Relaxed point defects in Cu2ZnGeTe2S2 (P1)

Each is one defect in a periodic cell, named by the atoms that it adds and removes. Nearby atoms may have rearranged, and its site needn't be the most stable one. Unless it was free, the lattice is the bulk crystal's, which may come from another functional.

Cu in place of one Zn atom (Cu25Ge12S24Te24Zn11, charge -1), relaxed in r2SCAN:
96
Lattice="8.5489 8.5013 -5.6999 5.5621 -5.6706 11.1902 5.7631 -5.6521 -11.2822" pbc="T T T"
S 12.908 1.441 -15.589
Te 15.68 1.395 -12.816
Ge 8.65 -2.606 -11.281
Cu 11.426 -0.257 -11.339
Cu 11.445 5.42 -11.342
S 15.688 -1.402 -9.997
S 10.023 4.244 -9.966
Te 7.123 -4.188 -9.855
S 10.009 -1.378 -9.933
Te 12.77 1.46 -9.908
Zn 14.478 0.02 -8.552
Zn 8.825 -5.634 -8.507
Cu 11.084 -2.803 -8.529
Cu 8.882 -0.009 -8.496
Cu 11.077 2.826 -8.515
Cu 5.452 -2.797 -8.445
Te 7.166 -1.409 -7.173
Te 12.78 -1.438 -7.168
Te 18.459 -1.438 -7.222
Te 12.788 4.208 -7.184
S 10.003 -4.193 -7.069
S 9.977 1.429 -7.1
S 4.346 -4.204 -7.018
Cu 14.225 2.594 -5.75
Ge 5.721 -5.467 -5.654
Ge 11.387 -5.456 -5.714
Cu 8.532 -3.056 -5.718
Cu 14.215 -3.064 -5.748
Ge 5.75 0.158 -5.684
Ge 11.361 0.236 -5.741
Cu 8.569 2.571 -5.714
Cu 8.571 8.258 -5.695
S 12.804 -4.238 -4.353
S 12.812 1.422 -4.36
Te 9.906 -7.04 -4.253
S 7.145 -4.241 -4.308
Te 9.898 -1.371 -4.279
Te 15.566 -1.37 -4.311
S 7.142 1.415 -4.315
Te 9.899 4.286 -4.272
Te 4.235 -1.38 -4.211
Zn 11.625 -8.472 -2.894
Cu 8.228 -5.642 -2.871
Cu 13.886 -5.645 -2.919
Zn 5.943 -2.82 -2.861
Zn 11.601 -2.797 -2.915
Zn 17.263 -2.815 -2.945
Cu 8.223 0.005 -2.886
Cu 13.889 0.016 -2.93
Zn 5.958 2.837 -2.865
Zn 11.615 2.842 -2.923
Cu 8.228 5.677 -2.884
Cu 2.561 0.006 -2.824
Te 15.564 -4.274 -1.565
Te 15.58 1.382 -1.583
S 12.8 -7.036 -1.459
Te 9.923 -4.282 -1.52
S 12.787 -1.364 -1.483
Te 4.248 1.38 -1.484
Te 9.91 1.379 -1.534
S 7.123 -7.034 -1.429
S 1.458 -1.383 -1.377
S 7.128 -1.377 -1.428
S 7.132 4.289 -1.433
Ge 8.507 -8.292 -0.064
Cu 11.368 -5.884 -0.07
Ge 14.126 -2.662 -0.093
Ge 8.514 -2.639 -0.071
Cu 5.678 -0.247 -0.056
Cu 11.335 -0.249 -0.104
Ge 8.509 3.021 -0.073
Cu 11.345 5.419 -0.103
Ge 2.849 -2.645 -0.023
S 9.932 -7.08 1.292
S 4.263 -1.416 1.337
S 9.931 -1.426 1.293
Te 12.687 1.447 1.334
Te 12.739 -4.265 1.403
Te 7.024 -4.214 1.385
Te 7.017 1.45 1.384
Zn 8.744 -5.653 2.739
Cu 11.023 -2.862 2.694
Zn 8.736 0.013 2.729
Zn 14.402 -0.011 2.677
Cu 11.008 2.842 2.715
Cu 5.345 -2.825 2.77
Te 7.037 -1.456 4.12
Te 12.686 -1.468 4.056
S 4.241 -4.212 4.218
S 9.915 -4.217 4.176
S 9.908 1.457 4.168
Cu 8.465 -3.09 5.547
Ge 11.3 0.187 5.521
Ge 5.626 -5.478 5.575
S 7.042 -4.255 6.936
Te 9.805 -1.384 6.979

One Cu vacancy (Cu23Ge12S24Te24Zn12, charge -1), relaxed in r2SCAN:
95
Lattice="8.5489 8.5013 -5.6999 5.5621 -5.6706 11.1902 5.7631 -5.6521 -11.2822" pbc="T T T"
S 12.91 1.439 -15.595
Te 15.685 1.416 -12.824
Cu 11.434 -0.231 -11.357
Ge 8.629 -2.572 -11.296
Cu 11.453 5.436 -11.338
S 10.039 -1.41 -9.992
S 15.692 -1.394 -10.012
Te 12.797 1.462 -9.907
S 10.029 4.269 -9.949
Te 7.155 -4.188 -9.848
Cu 5.459 -2.809 -8.473
Zn 8.881 -0.004 -8.543
Zn 14.453 -0.049 -8.504
Cu 11.112 2.846 -8.527
Zn 8.881 -5.593 -8.446
Te 12.649 -1.514 -7.295
Te 18.455 -1.451 -7.21
Te 12.8 4.226 -7.181
Te 7.159 -1.45 -7.126
S 10.014 1.455 -7.074
S 4.346 -4.19 -7.024
S 10.075 -4.203 -7.029
Cu 14.147 -3.027 -5.816
Cu 14.23 2.595 -5.753
Ge 5.727 -5.458 -5.655
Ge 11.358 -5.477 -5.7
Cu 8.596 -3.098 -5.694
Ge 5.752 0.198 -5.677
Ge 11.434 0.169 -5.749
Cu 8.575 2.6 -5.704
Cu 8.581 8.271 -5.683
S 12.789 -4.235 -4.369
S 12.816 1.425 -4.365
S 7.147 -4.231 -4.299
Te 9.906 -1.354 -4.266
Te 15.537 -1.378 -4.342
S 7.151 1.435 -4.312
Te 9.918 4.305 -4.268
Te 9.9 -7.061 -4.228
Te 4.252 -1.364 -4.211
Zn 17.266 -2.787 -2.978
Zn 11.614 -8.492 -2.888
Cu 8.215 -5.653 -2.868
Cu 13.876 -5.633 -2.929
Zn 11.599 -2.804 -2.918
Cu 8.224 0.023 -2.875
Cu 13.886 0.009 -2.933
Zn 11.618 2.838 -2.922
Zn 5.962 2.857 -2.852
Cu 8.235 5.685 -2.883
Zn 5.961 -2.795 -2.847
Cu 2.575 0.024 -2.819
Te 15.575 -4.259 -1.593
Te 15.576 1.383 -1.583
S 12.781 -7.024 -1.481
Te 9.903 -4.272 -1.523
S 12.785 -1.368 -1.471
Te 4.248 1.409 -1.472
Te 9.916 1.389 -1.528
S 7.112 -7.05 -1.432
S 1.476 -1.36 -1.366
S 7.119 -1.335 -1.398
S 7.151 4.293 -1.424
Ge 8.494 -8.298 -0.068
Cu 11.338 -5.896 -0.096
Ge 8.505 -2.621 -0.066
Ge 14.173 -2.632 -0.117
Cu 11.335 -0.238 -0.098
Cu 11.345 5.427 -0.116
Ge 2.871 -2.619 -0.01
Cu 5.713 -0.163 0.009
Ge 8.507 3.001 -0.048
S 9.921 -7.077 1.29
Te 12.69 -4.205 1.345
S 9.914 -1.403 1.293
Te 12.684 1.46 1.337
Te 7.018 -4.204 1.386
S 4.275 -1.386 1.35
Te 6.958 1.592 1.476
Zn 8.73 -5.648 2.736
Cu 11.006 -2.812 2.718
Zn 14.403 0.029 2.696
Zn 8.675 0.059 2.679
Cu 10.992 2.847 2.713
Cu 5.346 -2.809 2.777
Te 7.037 -1.447 4.129
Te 12.693 -1.439 4.069
S 4.244 -4.209 4.213
S 9.913 -4.206 4.171
S 9.887 1.457 4.157
Cu 8.466 -3.075 5.547
Ge 11.277 0.208 5.517
Ge 5.625 -5.471 5.575
S 7.048 -4.253 6.934
Te 9.808 -1.372 6.988
